Relaxed structures from a DFT study of Pt on W's site at the 1/2⟨111⟩ edge dislocation in W (Im-3m)

They can include metastable forms and reference structures, such as a clean host or a free molecule. Learned potentials proposed many of the starting structures, and made any amorphous part.

The defect in the dipole's cell (PtW608), relaxed in PBEsol with the first 428 atoms held:
609
Lattice="39.8148 0 0 0.4843 31.2347 -2.5757 0 0 7.7272" pbc="T T T"
W 19.298 15.622 -1.289
W 0.711 15.689 -1.291
W 3.355 15.82 -1.294
W 16.659 15.759 -1.286
W 6.01 15.929 -1.294
W 14.012 15.882 -1.284
W 8.679 15.984 -1.291
W 11.351 15.967 -1.287
W 0.592 20.234 -1.29
W 3.272 20.339 -1.292
W 16.762 20.297 -1.286
W 5.967 20.417 -1.292
W 11.377 20.444 -1.288
W 14.076 20.389 -1.286
W 8.672 20.455 -1.29
W 0.388 24.712 -1.285
W 3.152 24.807 -1.289
W 16.925 24.777 -1.291
W 5.909 24.88 -1.291
W 8.663 24.918 -1.29
W 11.415 24.911 -1.289
W 14.168 24.861 -1.289
W 19.92 29.047 -1.291
W 40.011 29.091 -1.287
W 3.028 29.21 -1.289
W 17.08 29.177 -1.29
W 5.849 29.31 -1.29
W 14.257 29.289 -1.29
W 8.653 29.368 -1.291
W 11.45 29.361 -1.29
W 5.374 9.097 -0.057
W 7.901 9.272 -0.063
W 0.574 0.068 -0.001
W 17.627 0.074 -0.002
W 3.426 0.197 -0.001
W 14.772 0.211 -0.003
W 6.273 0.311 -0.003
W 11.928 0.324 0
W 9.102 0.365 -0.002
W 26.237 4.12 -0.001
W 29.012 4.095 0
W 31.789 4.123 0.001
W 23.455 4.192 0
W 34.573 4.195 0
W 20.657 4.295 0.002
W 37.372 4.295 -0.003
W 0.37 4.408 -0.006
W 17.84 4.415 0.005
W 3.21 4.536 -0.01
W 14.991 4.553 0.006
W 6.105 4.687 -0.01
W 12.079 4.715 -0.001
W 9.093 4.819 0
W 23.569 8.638 -0.002
W 26.292 8.576 -0.002
W 29.019 8.553 -0.001
W 31.748 8.574 0.001
W 34.474 8.634 0.002
W 20.855 8.729 0.001
W 37.193 8.722 -0.002
W 18.154 8.838 0.008
W 39.901 8.827 -0.008
W 2.76 8.949 -0.023
W 15.489 8.968 0.026
W 10.375 9.293 0.041
W 37.052 13.234 0.002
W 21.007 13.252 -0.003
W 18.364 13.384 -0.001
W 39.701 13.363 0
W 2.523 13.502 -0.004
W 15.731 13.528 0.002
W 5.157 13.643 -0.005
W 7.801 13.742 -0.004
W 13.098 13.666 0.002
W 10.452 13.753 0
W 18.472 17.949 0.001
W 39.592 17.923 -0.003
W 2.43 18.047 -0.005
W 5.097 18.148 -0.005
W 15.82 18.071 0.002
W 7.779 18.21 -0.003
W 10.468 18.217 0
W 13.151 18.166 0.002
W 2.308 22.552 -0.002
W 5.031 22.632 -0.004
W 15.933 22.578 -0.001
W 7.758 22.681 -0.003
W 10.486 22.687 -0.001
W 13.212 22.651 0
W 18.875 26.91 -0.005
W 39.164 26.873 0.003
W 2.158 26.983 0
W 16.072 27.02 -0.002
W 4.952 27.076 -0.002
W 7.733 27.134 -0.003
W 10.508 27.145 -0.002
W 13.285 27.104 -0.001
W 21.919 31.124 0
W 36.119 31.087 -0.002
W 38.972 31.217 -0.001
W 12.895 9.13 0.063
W 7.845 6.914 1.249
W 25.276 1.925 1.288
W 28.078 1.872 1.288
W 30.875 1.887 1.288
W 22.458 2.027 1.288
W 33.685 1.962 1.288
W 36.509 2.071 1.286
W 19.623 2.152 1.289
W 39.346 2.193 1.285
W 2.385 2.325 1.284
W 16.77 2.29 1.288
W 13.895 2.44 1.286
W 5.261 2.468 1.286
W 8.141 2.579 1.282
W 11.014 2.568 1.288
W 28.098 6.325 1.287
W 30.85 6.332 1.288
W 22.591 6.436 1.289
W 25.346 6.362 1.287
W 33.605 6.383 1.288
W 19.829 6.534 1.292
W 36.365 6.465 1.286
W 17.058 6.646 1.3
W 39.13 6.564 1.281
W 2.091 6.674 1.271
W 4.908 6.789 1.259
W 14.248 6.765 1.31
W 11.331 6.902 1.325
W 25.418 10.831 1.284
W 28.12 10.79 1.286
W 30.826 10.796 1.288
W 33.528 10.847 1.29
W 22.728 10.913 1.284
W 36.219 10.936 1.29
W 20.054 11.022 1.287
W 38.894 11.047 1.287
W 17.401 11.149 1.293
W 1.731 11.175 1.279
W 4.355 11.326 1.27
W 14.775 11.3 1.302
W 6.958 11.479 1.267
W 9.565 11.543 1.288
W 12.173 11.461 1.306
W 38.766 15.598 1.287
W 1.592 15.734 1.284
W 17.539 15.714 1.289
W 14.896 15.844 1.292
W 4.239 15.86 1.281
W 12.24 15.945 1.29
W 6.899 15.955 1.283
W 9.57 15.986 1.287
W 1.483 20.271 1.284
W 17.653 20.261 1.288
W 4.169 20.369 1.283
W 6.868 20.435 1.285
W 12.278 20.431 1.289
W 14.973 20.361 1.29
W 9.574 20.457 1.287
W 1.309 24.746 1.289
W 17.845 24.745 1.283
W 4.072 24.835 1.286
W 15.086 24.836 1.286
W 6.828 24.898 1.285
W 9.58 24.921 1.286
W 12.332 24.899 1.287
W 38.115 29.006 1.289
W 1.141 29.131 1.288
W 18.025 29.135 1.285
W 3.97 29.246 1.286
W 6.786 29.336 1.285
W 12.383 29.343 1.285
W 15.196 29.255 1.286
W 9.586 29.374 1.285
W 3.644 8.994 2.544
W 6.228 9.16 2.504
W 8.746 9.3 2.54
W 18.579 0.028 2.575
W 1.525 0.112 2.575
W 4.377 0.238 2.574
W 15.724 0.166 2.573
W 7.218 0.338 2.571
W 12.874 0.291 2.574
W 10.042 0.362 2.574
W 27.163 4.106 2.575
W 29.937 4.099 2.576
W 32.716 4.143 2.576
W 24.384 4.164 2.575
W 35.505 4.226 2.575
W 21.591 4.258 2.577
W 38.308 4.331 2.572
W 1.313 4.449 2.568
W 18.781 4.373 2.579
W 15.946 4.505 2.583
W 4.167 4.583 2.566
W 7.089 4.737 2.574
W 13.058 4.661 2.581
W 10.076 4.81 2.566
W 24.476 8.614 2.573
W 27.2 8.563 2.574
W 29.928 8.555 2.576
W 32.656 8.59 2.577
W 21.758 8.696 2.575
W 35.381 8.661 2.577
W 19.052 8.8 2.581
W 38.098 8.755 2.572
W 0.982 8.865 2.564
W 16.375 8.921 2.593
W 13.754 9.07 2.625
W 11.222 9.255 2.642
W 21.891 13.211 2.572
W 19.244 13.339 2.574
W 37.936 13.276 2.577
W 0.766 13.408 2.574
W 16.608 13.479 2.577
W 3.401 13.55 2.571
W 13.976 13.623 2.578
W 6.037 13.683 2.571
W 11.336 13.732 2.577
W 8.685 13.758 2.573
W 0.66 17.966 2.572
W 16.705 18.033 2.577
W 3.317 18.084 2.57
W 14.043 18.138 2.578
W 5.99 18.174 2.571
W 8.675 18.219 2.573
W 11.364 18.205 2.576
W 0.498 22.487 2.577
W 16.838 22.548 2.574
W 3.215 22.581 2.572
W 14.12 22.63 2.576
W 5.939 22.653 2.572
W 8.667 22.688 2.573
W 11.395 22.68 2.575
W 40.102 26.911 2.577
W 3.09 27.016 2.574
W 17.005 26.986 2.572
W 5.88 27.1 2.573
W 8.658 27.144 2.573
W 11.433 27.137 2.574
W 14.212 27.08 2.574
W 22.871 31.078 2.576
W 37.07 31.13 2.574
W 20.015 31.216 2.575
W 3.022 6.712 3.841
W 5.87 6.835 3.829
W 5.223 11.382 3.842
W 7.826 11.514 3.846
W 26.212 1.9 3.864
W 29.01 1.869 3.864
W 31.81 1.906 3.864
W 23.399 1.989 3.863
W 34.625 1.996 3.863
W 20.57 2.109 3.864
W 37.454 2.111 3.861
W 0.48 2.236 3.86
W 17.724 2.243 3.864
W 3.342 2.372 3.86
W 14.856 2.39 3.862
W 6.223 2.512 3.862
W 11.973 2.532 3.86
W 9.099 2.584 3.859
W 26.263 6.345 3.862
W 29.015 6.322 3.863
W 31.768 6.345 3.864
W 23.51 6.408 3.863
W 34.524 6.407 3.863
W 20.75 6.499 3.866
W 37.286 6.497 3.86
W 0.238 6.599 3.854
W 17.984 6.607 3.872
W 15.193 6.724 3.884
W 8.96 6.919 3.85
W 12.319 6.864 3.899
W 26.318 10.813 3.861
W 29.022 10.786 3.862
W 31.728 10.808 3.864
W 23.624 10.882 3.859
W 34.427 10.874 3.866
W 20.943 10.983 3.861
W 37.113 10.971 3.865
W 18.283 11.105 3.866
W 39.78 11.088 3.86
W 2.609 11.222 3.852
W 15.648 11.246 3.874
W 13.041 11.413 3.883
W 10.437 11.53 3.874
W 39.646 15.643 3.862
W 18.419 15.668 3.863
W 2.473 15.778 3.858
W 15.778 15.802 3.867
W 5.124 15.897 3.857
W 13.127 15.916 3.867
W 7.788 15.974 3.86
W 10.46 15.981 3.864
W 2.377 20.306 3.859
W 15.868 20.331 3.865
W 5.068 20.395 3.859
W 7.77 20.447 3.861
W 13.178 20.412 3.865
W 10.476 20.453 3.863
W 2.231 24.778 3.863
W 16.005 24.808 3.861
W 4.99 24.859 3.861
W 7.746 24.911 3.861
W 10.498 24.919 3.862
W 13.25 24.882 3.862
W 39.063 29.049 3.864
W 18.971 29.092 3.86
W 2.086 29.171 3.863
W 16.137 29.217 3.861
W 4.91 29.28 3.861
W 13.319 29.319 3.861
W 7.72 29.356 3.861
W 10.518 29.371 3.861
W 16.676 0.12 5.149
W 5.325 0.277 5.149
W 13.822 0.253 5.149
W 8.161 0.356 5.148
W 36.438 4.259 5.149
W 39.246 4.369 5.146
W 2.259 4.491 5.142
W 5.133 4.634 5.141
W 11.078 4.768 5.137
W 25.384 8.593 5.149
W 39.001 8.79 5.146
W 1.873 8.905 5.135
W 4.513 9.043 5.108
W 7.064 9.223 5.073
W 20.125 13.295 5.148
W 1.645 13.455 5.149
W 4.278 13.598 5.146
W 6.918 13.717 5.147
W 1.544 18.008 5.147
W 4.206 18.118 5.146
W 6.884 18.195 5.147
W 17.742 22.515 5.148
W 4.122 22.608 5.147
W 6.848 22.669 5.148
W 17.939 26.949 5.147
W 6.806 27.119 5.148
W 9.583 27.148 5.149
W 15.141 27.052 5.149
W 39.438 0.025 5.15
W 2.475 0.155 5.151
W 10.984 0.347 5.151
W 25.311 4.14 5.151
W 28.088 4.098 5.151
W 30.863 4.108 5.152
W 22.524 4.224 5.152
W 33.644 4.167 5.151
W 19.72 4.334 5.154
W 16.896 4.459 5.158
W 14.028 4.606 5.156
W 8.095 4.783 5.159
W 28.11 8.556 5.15
W 30.838 8.562 5.152
W 33.565 8.611 5.153
W 22.663 8.666 5.15
W 36.287 8.69 5.151
W 19.952 8.763 5.154
W 17.263 8.878 5.163
W 14.616 9.017 5.187
W 12.057 9.2 5.225
W 9.556 9.3 5.156
W 36.167 13.195 5.154
W 38.819 13.319 5.152
W 17.486 13.431 5.151
W 14.854 13.577 5.154
W 12.218 13.703 5.154
W 9.568 13.762 5.15
W 17.589 17.992 5.153
W 14.932 18.106 5.154
W 9.572 18.221 5.15
W 12.259 18.189 5.153
W 1.403 22.52 5.151
W 15.027 22.606 5.151
W 9.577 22.69 5.15
W 12.304 22.668 5.151
W 1.223 26.947 5.152
W 4.022 27.047 5.15
W 12.358 27.123 5.15
W 35.168 31.045 5.15
W 20.968 31.17 5.151
W 38.021 31.173 5.15
W 27.145 1.883 6.44
W 29.943 1.875 6.44
W 32.746 1.932 6.439
W 24.338 1.955 6.439
W 35.567 2.032 6.438
W 21.515 2.067 6.44
W 18.675 2.197 6.44
W 38.399 2.151 6.436
W 1.431 2.28 6.436
W 15.814 2.339 6.439
W 4.301 2.42 6.437
W 12.933 2.49 6.436
W 7.182 2.55 6.436
W 10.057 2.582 6.439
W 27.181 6.332 6.438
W 29.933 6.325 6.439
W 24.428 6.383 6.439
W 32.686 6.362 6.44
W 35.444 6.435 6.438
W 21.671 6.467 6.441
W 38.208 6.53 6.435
W 1.163 6.636 6.426
W 18.907 6.569 6.446
W 3.961 6.749 6.413
W 6.849 6.882 6.393
W 27.219 10.799 6.437
W 29.924 10.788 6.439
W 32.629 10.825 6.441
W 21.835 10.947 6.436
W 24.52 10.855 6.435
W 35.324 10.903 6.442
W 38.005 11.008 6.439
W 0.849 11.131 6.433
W 19.167 11.063 6.44
W 16.523 11.196 6.447
W 3.483 11.273 6.424
W 6.089 11.435 6.417
W 8.694 11.537 6.429
W 16.128 6.685 6.456
W 13.293 6.811 6.466
W 10.273 6.922 6.451
W 13.906 11.357 6.457
W 11.304 11.501 6.455
W 29.907 19.689 -1.291
W 27.301 19.759 -1.297
W 32.504 19.819 -1.254
W 24.691 19.893 -1.314
W 22.073 20.049 -1.302
W 35.111 19.974 -1.271
W 37.747 20.111 -1.282
W 19.43 20.181 -1.292
W 28.319 24.25 -1.297
W 25.291 24.444 -1.331
W 34.648 24.498 -1.261
W 22.464 24.562 -1.31
W 37.438 24.607 -1.275
W 19.688 24.675 -1.298
W 28.542 28.646 -1.291
W 25.667 28.749 -1.289
W 31.409 28.685 -1.283
W 34.295 28.825 -1.287
W 22.782 28.906 -1.291
W 37.166 28.964 -1.285
W 31.8 24.363 -1.234
W 26.513 22.08 -0.11
W 29.024 13.023 -0.001
W 31.712 13.049 0.003
W 23.664 13.138 -0.005
W 26.338 13.056 -0.005
W 34.39 13.125 0.003
W 26.377 17.541 -0.007
W 29.027 17.479 0
W 31.679 17.529 0.006
W 34.316 17.649 0.007
W 23.742 17.669 -0.008
W 21.112 17.814 -0.003
W 36.95 17.789 0.003
Pt 29.029 21.886 -0.005
W 23.97 22.23 -0.044
W 34.086 22.206 0.046
W 36.722 22.338 0.017
W 21.332 22.366 -0.017
W 18.643 22.48 -0.005
W 39.411 22.451 0.004
W 27.526 26.444 0.005
W 30.506 26.433 -0.003
W 24.566 26.643 -0.013
W 33.47 26.617 0.015
W 21.699 26.787 -0.011
W 36.34 26.753 0.01
W 27.613 30.891 -0.003
W 30.433 30.882 0.003
W 24.776 30.988 -0.001
W 33.267 30.964 0.002
W 31.546 22.06 0.111
W 26.237 24.379 1.238
W 25.468 15.327 1.281
W 28.136 15.263 1.285
W 30.808 15.271 1.29
W 33.472 15.349 1.295
W 22.818 15.444 1.282
W 36.122 15.466 1.291
W 20.178 15.576 1.285
W 28.15 19.696 1.291
W 30.756 19.746 1.296
W 25.554 19.837 1.254
W 33.367 19.872 1.313
W 22.948 19.999 1.272
W 35.985 20.023 1.301
W 20.312 20.139 1.281
W 38.63 20.154 1.291
W 29.697 24.25 1.302
W 32.745 24.424 1.334
W 23.395 24.523 1.263
W 35.579 24.534 1.312
W 20.608 24.638 1.275
W 38.359 24.643 1.297
W 29.496 28.643 1.292
W 26.63 28.7 1.285
W 32.372 28.728 1.29
W 23.742 28.855 1.287
W 35.255 28.874 1.29
W 20.871 29.002 1.284
W 27.386 21.99 2.434
W 24.847 22.177 2.517
W 27.232 13.037 2.572
W 29.92 13.026 2.576
W 24.554 13.107 2.57
W 32.606 13.069 2.579
W 35.278 13.16 2.58
W 27.254 17.5 2.576
W 29.912 17.491 2.576
W 24.62 17.625 2.567
W 32.555 17.57 2.578
W 35.193 17.696 2.582
W 21.988 17.765 2.57
W 37.829 17.834 2.577
W 19.353 17.904 2.576
W 22.22 22.323 2.553
W 34.951 22.253 2.61
W 19.545 22.444 2.568
W 37.615 22.377 2.588
W 28.53 26.397 2.573
W 31.502 26.494 2.582
W 25.54 26.582 2.566
W 22.648 26.742 2.564
W 34.435 26.666 2.59
W 37.285 26.795 2.584
W 19.813 26.872 2.569
W 25.724 30.949 2.573
W 28.553 30.875 2.575
W 31.375 30.9 2.58
W 34.217 31.004 2.577
W 29.855 21.937 2.654
W 32.358 22.094 2.659
W 26.424 19.793 3.834
W 23.822 19.947 3.842
W 27.261 24.321 3.813
W 24.345 24.481 3.833
W 21.535 24.599 3.845
W 26.355 15.299 3.859
W 29.026 15.253 3.863
W 31.698 15.29 3.867
W 23.7 15.402 3.858
W 34.357 15.385 3.868
W 21.057 15.53 3.86
W 37.004 15.51 3.866
W 29.029 19.692 3.863
W 31.633 19.778 3.893
W 34.236 19.923 3.885
W 21.195 20.096 3.854
W 36.863 20.069 3.873
W 18.542 20.222 3.862
W 39.517 20.194 3.864
W 30.768 24.31 3.918
W 33.695 24.458 3.897
W 36.509 24.57 3.883
W 18.766 24.711 3.857
W 39.282 24.678 3.869
W 27.588 28.664 3.859
W 30.451 28.653 3.87
W 24.706 28.8 3.863
W 33.331 28.774 3.864
W 36.211 28.92 3.866
W 21.825 28.955 3.861
W 28.129 13.028 5.149
W 25.445 13.078 5.147
W 22.777 13.174 5.146
W 28.142 17.495 5.15
W 25.502 17.585 5.148
W 22.867 17.717 5.144
W 20.233 17.86 5.15
W 28.204 21.943 5.066
W 25.701 22.117 5.071
W 23.104 22.279 5.118
W 20.439 22.407 5.139
W 26.531 26.511 5.147
W 23.602 26.695 5.138
W 20.754 26.83 5.142
W 26.671 30.915 5.148
W 30.818 13.033 5.153
W 33.499 13.096 5.155
W 30.8 17.492 5.151
W 33.437 17.608 5.159
W 36.072 17.742 5.156
W 38.71 17.879 5.151
W 33.21 22.153 5.213
W 35.834 22.295 5.176
W 38.509 22.414 5.159
W 29.501 26.392 5.157
W 32.495 26.561 5.162
W 35.39 26.712 5.164
W 38.227 26.835 5.157
W 29.494 30.871 5.153
W 32.32 30.93 5.155
W 23.825 31.032 5.151
W 30.674 21.976 5.292
W 27.245 15.277 6.435
W 29.917 15.26 6.44
W 32.587 15.315 6.444
W 24.584 15.364 6.431
W 35.24 15.425 6.444
W 21.937 15.486 6.434
W 37.885 15.554 6.441
